Relaxed structures from a DFT study of Ta(CH3)3 adsorbed on Al-terminated Al3Ta(110)

They can include metastable forms and reference structures, such as a clean host or a free molecule. Learned potentials proposed many of the starting structures, and made any amorphous part.

A slab (Al66C3H9Ta19), relaxed in rev-vdW-DF2 with the first 48 atoms held:
97
Lattice="10.8783 0 0 -2.7196 12.8247 0 0 0 25" pbc="T T F"
Al 1.36 2.138 6
Al 4.079 2.138 6
Al 6.799 2.138 6
Al 9.518 2.138 6
Al -1.36 6.412 6
Al 1.36 6.412 6
Al 4.079 6.412 6
Al 6.799 6.412 6
Al -1.36 10.687 6
Al 1.36 10.687 6
Al 4.079 10.687 6
Al 6.799 10.687 6
Al 0 0 7.36
Ta 2.72 0 7.36
Al 5.439 0 7.36
Ta 8.159 0 7.36
Ta 0 4.275 7.36
Al 2.72 4.275 7.36
Ta 5.439 4.275 7.36
Al 8.159 4.275 7.36
Al 0 8.55 7.36
Ta 2.72 8.55 7.36
Al 5.439 8.55 7.36
Ta 8.159 8.55 7.36
Al 1.36 2.138 8.72
Al 4.079 2.138 8.72
Al 6.799 2.138 8.72
Al 9.518 2.138 8.72
Al -1.36 6.412 8.72
Al 1.36 6.412 8.72
Al 4.079 6.412 8.72
Al 6.799 6.412 8.72
Al -1.36 10.687 8.72
Al 1.36 10.687 8.72
Al 4.079 10.687 8.72
Al 6.799 10.687 8.72
Ta 0 0 10.079
Al 2.72 0 10.079
Ta 5.439 0 10.079
Al 8.159 0 10.079
Al 0 4.275 10.079
Ta 2.72 4.275 10.079
Al 5.439 4.275 10.079
Ta 8.159 4.275 10.079
Ta 0 8.55 10.079
Al 2.72 8.55 10.079
Ta 5.439 8.55 10.079
Al 8.159 8.55 10.079
Al 1.361 2.145 11.418
Al 4.08 2.131 11.415
Al 6.8 2.134 11.41
Al 9.52 2.14 11.415
Al -1.358 6.409 11.397
Al 1.363 6.405 11.441
Al 4.077 6.408 11.436
Al 6.798 6.41 11.401
Al -1.358 10.692 11.398
Al 1.363 10.695 11.44
Al 4.077 10.692 11.436
Al 6.798 10.69 11.399
Ta 2.724 8.551 12.728
Ta 8.165 0.003 12.775
Ta 0.002 4.308 12.804
Ta 5.442 4.264 12.78
Ta 8.149 8.551 12.785
Ta 0 12.802 12.808
Al -0.006 8.553 12.942
Al -0.002 0.019 12.995
Al 2.72 4.291 13.011
Al 8.158 4.261 12.994
Al 5.434 8.548 12.994
Al 2.721 12.804 13.009
Al 6.801 6.397 14.042
Al 9.489 6.402 14.018
Al -1.388 10.701 14.019
Al 6.803 10.702 14.04
Al 1.368 2.135 14.064
Al 4.085 2.133 14.058
Al 6.811 2.131 14.05
Al 9.533 2.151 14.055
Al 4.098 6.339 14.136
Al 4.1 10.757 14.131
Al 1.38 6.449 14.23
Al 1.379 10.653 14.231
Ta 2.816 8.549 15.385
H 5.657 8.552 16.118
C 1.269 7.058 16.37
C 1.289 10.075 16.368
H 1.146 5.96 16.452
H 1.192 11.174 16.454
C 4.656 8.557 16.576
H 0.316 7.509 16.686
H 0.332 9.642 16.695
H 2.022 7.261 17.171
H 4.598 7.665 17.234
H 4.604 9.452 17.23
H 2.049 9.853 17.158

A slab (Al66C3H9Ta19), relaxed in rev-vdW-DF2 with the first 48 atoms held:
97
Lattice="10.8783 0 0 -2.7196 12.8247 0 0 0 25" pbc="T T F"
Al 1.36 2.138 6
Al 4.079 2.138 6
Al 6.799 2.138 6
Al 9.518 2.138 6
Al -1.36 6.412 6
Al 1.36 6.412 6
Al 4.079 6.412 6
Al 6.799 6.412 6
Al -1.36 10.687 6
Al 1.36 10.687 6
Al 4.079 10.687 6
Al 6.799 10.687 6
Al 0 0 7.36
Ta 2.72 0 7.36
Al 5.439 0 7.36
Ta 8.159 0 7.36
Ta 0 4.275 7.36
Al 2.72 4.275 7.36
Ta 5.439 4.275 7.36
Al 8.159 4.275 7.36
Al 0 8.55 7.36
Ta 2.72 8.55 7.36
Al 5.439 8.55 7.36
Ta 8.159 8.55 7.36
Al 1.36 2.138 8.72
Al 4.079 2.138 8.72
Al 6.799 2.138 8.72
Al 9.518 2.138 8.72
Al -1.36 6.412 8.72
Al 1.36 6.412 8.72
Al 4.079 6.412 8.72
Al 6.799 6.412 8.72
Al -1.36 10.687 8.72
Al 1.36 10.687 8.72
Al 4.079 10.687 8.72
Al 6.799 10.687 8.72
Ta 0 0 10.079
Al 2.72 0 10.079
Ta 5.439 0 10.079
Al 8.159 0 10.079
Al 0 4.275 10.079
Ta 2.72 4.275 10.079
Al 5.439 4.275 10.079
Ta 8.159 4.275 10.079
Ta 0 8.55 10.079
Al 2.72 8.55 10.079
Ta 5.439 8.55 10.079
Al 8.159 8.55 10.079
Al 1.361 2.134 11.41
Al 4.081 2.14 11.415
Al 6.8 2.145 11.418
Al 9.519 2.131 11.415
Al 1.359 6.41 11.401
Al 4.081 6.409 11.397
Al 6.802 6.405 11.441
Al 9.516 6.407 11.436
Al -1.363 10.691 11.437
Al 1.359 10.69 11.399
Al 4.082 10.691 11.398
Al 6.802 10.695 11.441
Ta 8.163 8.549 12.729
Ta 2.725 0.002 12.776
Ta 0.003 4.263 12.779
Ta 5.441 4.308 12.804
Ta 2.709 8.551 12.785
Ta 5.439 12.802 12.808
Al 5.432 8.552 12.942
Al 5.436 0.019 12.994
Al 2.718 4.261 12.994
Al 8.159 4.29 13.011
Al -0.006 8.547 12.993
Al 8.159 12.803 13.01
Al 1.362 6.397 14.042
Al 4.049 6.402 14.018
Al 1.363 10.702 14.04
Al 4.05 10.701 14.018
Al 1.372 2.13 14.05
Al 6.806 2.134 14.064
Al 9.524 2.132 14.058
Al 4.093 2.151 14.055
Al -1.341 6.339 14.134
Al -1.341 10.756 14.134
Al 6.818 6.447 14.23
Al 6.817 10.651 14.232
Ta 8.252 8.547 15.386
H 0.214 8.549 16.129
C 6.716 7.035 16.368
C 6.714 10.052 16.37
H 6.611 5.936 16.455
H 6.593 11.15 16.451
C -0.789 8.545 16.582
H 5.758 7.472 16.691
H 5.762 9.604 16.693
H 7.471 7.253 17.164
H -0.846 7.648 17.233
H -0.85 9.435 17.242
H 7.472 9.851 17.167
